Relaxed structures from a DFT study of a recoiling O atom in MgO (Fm-3m); bonded to 6 Mg, 184-atom cell at 0 K, 33° from pointing at a bonded neighbour, on a line that passes 1.1 Å from the Mg atom 1.8 Å ahead

They can include metastable forms, forms that only their symmetry keeps from distorting, and reference structures, such as a clean host or a free molecule. Many lattices were held, and may come from another functional. Learned potentials proposed many of the starting structures, and made any amorphous part.

A supercell after a recoil (92 Mg and 92 O atoms), relaxed in r2SCAN:
184
Lattice="-10.4877 4.1951 6.2926 2.0975 2.0975 12.5853 0 12.5853 4.1951" pbc="T T T"
Mg -0.041 0.043 0.083
O -2.148 2.138 2.176
Mg -0.067 2.135 2.174
O -0.072 4.246 2.157
Mg -0.045 6.343 2.181
Mg -0.068 4.231 4.246
O -4.237 2.141 4.276
Mg -2.148 2.136 4.275
O -0.069 2.13 4.272
Mg -4.233 4.239 4.279
O -2.144 4.237 4.273
O -4.207 6.339 4.301
Mg -2.13 6.34 4.284
O -0.045 6.34 4.28
O -2.129 8.44 4.283
Mg -0.038 8.435 4.276
O -0.038 10.53 4.277
O -2.146 2.138 6.375
Mg -0.069 2.111 6.371
O -8.433 4.226 6.367
Mg -6.331 4.231 6.37
O -4.231 4.236 6.374
Mg -2.146 4.236 6.373
O -0.082 4.237 6.374
Mg -8.433 6.334 6.372
O -6.317 6.333 6.369
Mg -4.22 6.337 6.378
O -2.133 6.339 6.381
Mg -0.051 6.348 6.376
Mg -6.328 8.438 6.373
O -4.225 8.438 6.379
Mg -2.135 8.437 6.375
O -0.04 8.434 6.376
Mg -4.233 10.534 6.377
O -2.139 10.53 6.377
Mg -0.045 10.528 6.374
O -4.236 12.631 6.378
Mg -2.144 12.626 6.375
O -0.054 12.616 6.37
O -6.326 4.209 8.45
Mg -6.318 6.306 8.447
Mg -8.462 8.45 8.447
O -6.326 8.44 8.435
O -0.041 2.149 8.476
Mg -8.437 4.214 8.466
Mg -4.23 4.233 8.472
O -2.139 4.241 8.476
Mg -0.052 4.24 8.484
O -4.228 6.336 8.468
Mg -2.137 6.334 8.475
O -0.037 6.335 8.472
Mg -4.22 8.436 8.464
O -2.135 8.432 8.474
Mg -0.037 8.432 8.474
O -8.43 10.539 8.468
Mg -6.329 10.546 8.463
O -4.235 10.53 8.478
Mg -2.138 10.531 8.475
O -0.045 10.524 8.47
Mg -8.432 12.629 8.476
O -6.331 12.632 8.472
Mg -4.233 12.628 8.475
O -2.145 12.624 8.471
Mg -0.048 12.621 8.467
Mg -6.33 14.729 8.47
Mg -6.353 8.413 10.425
Mg -6.34 4.213 10.541
O -6.337 6.255 10.495
O -8.513 8.43 10.493
O -4.231 4.234 10.573
Mg -2.139 4.24 10.571
O -0.042 4.242 10.569
Mg -8.446 6.322 10.577
Mg -4.248 6.332 10.57
O -2.139 6.339 10.573
Mg -0.038 6.339 10.57
O -4.243 8.431 10.58
Mg -2.125 8.433 10.561
O -0.037 8.433 10.569
Mg -8.433 10.518 10.57
O -6.333 10.523 10.58
Mg -4.233 10.531 10.589
O -2.135 10.524 10.57
Mg -0.045 10.526 10.57
O -8.427 12.625 10.573
Mg -6.33 12.639 10.558
O -4.237 12.634 10.568
Mg -2.143 12.622 10.57
O -0.063 12.605 10.569
Mg -8.431 14.721 10.568
O -6.332 14.722 10.563
Mg -4.234 14.726 10.569
O -6.75 8.024 12.267
Mg -4.222 4.229 12.669
O -2.137 4.24 12.669
Mg -0.045 4.237 12.666
Mg -6.343 6.188 12.659
O -8.513 6.255 12.661
O -4.241 6.346 12.669
Mg -2.126 6.327 12.668
O -0.044 6.336 12.663
Mg -8.584 8.426 12.658
O -2.094 8.438 12.672
Mg -0.03 8.437 12.671
Mg -4.08 8.45 12.683
O -8.422 10.525 12.67
O -0.032 10.537 12.672
O -4.153 10.612 12.679
Mg -2.109 10.563 12.677
Mg -6.313 10.68 12.683
Mg -8.441 12.638 12.669
Mg -0.034 12.636 12.67
O -6.329 12.666 12.669
Mg -4.201 12.655 12.676
O -2.113 12.652 12.672
O -8.435 14.72 12.664
Mg -6.329 14.724 12.662
O -4.227 14.73 12.669
Mg -2.131 14.732 12.671
O -5.917 8.841 13.067
Mg -8.431 6.337 14.747
Mg -2.14 4.24 14.768
O -6.33 6.347 14.757
O -2.133 6.336 14.764
Mg -0.05 6.338 14.759
Mg -4.23 6.355 14.77
O -8.42 8.438 14.757
O -4.152 8.445 14.846
Mg -2.109 8.445 14.797
O -0.035 8.44 14.771
Mg -8.412 10.537 14.77
Mg -4.217 10.548 14.78
O -2.115 10.546 14.78
Mg -0.033 10.539 14.772
O -6.32 10.612 14.844
O -8.432 12.634 14.765
Mg -2.127 12.639 14.773
O -0.032 12.636 14.769
Mg -6.323 12.655 14.794
O -4.221 12.651 14.778
Mg -8.437 14.718 14.765
O -6.332 14.726 14.766
Mg -4.227 14.731 14.77
O -2.131 14.734 14.77
Mg -0.037 14.728 14.765
O -8.442 16.796 14.761
Mg -6.311 8.456 14.91
O -8.427 6.341 16.857
Mg -6.332 6.326 16.87
O -4.234 6.334 16.868
Mg -8.441 8.437 16.869
O -6.329 8.438 16.899
Mg -4.2 8.441 16.886
O -8.433 10.534 16.868
O -4.221 10.545 16.883
Mg -2.126 10.54 16.872
Mg -6.326 10.566 16.886
Mg -8.431 12.632 16.867
Mg -4.226 12.639 16.872
O -2.13 12.636 16.87
Mg -0.036 12.632 16.865
O -6.33 12.655 16.886
O -8.435 14.72 16.865
Mg -6.332 14.726 16.87
O -4.229 14.732 16.869
Mg -2.133 14.727 16.865
O -0.04 14.728 16.862
Mg -8.461 16.796 16.86
O -6.334 16.787 16.864
O -8.444 8.432 18.951
Mg -8.439 10.532 18.958
O -6.337 10.546 18.955
O -8.432 12.634 18.962
Mg -6.333 12.644 18.965
O -4.231 12.638 18.964
Mg -8.43 14.729 18.964
O -6.332 14.732 18.969
Mg -4.233 14.731 18.962
O -8.427 16.82 18.964
Mg -6.333 16.814 18.974
O -4.236 16.83 18.96
O -8.428 14.729 21.061
Mg -8.431 16.828 21.058
O -6.332 16.822 21.058
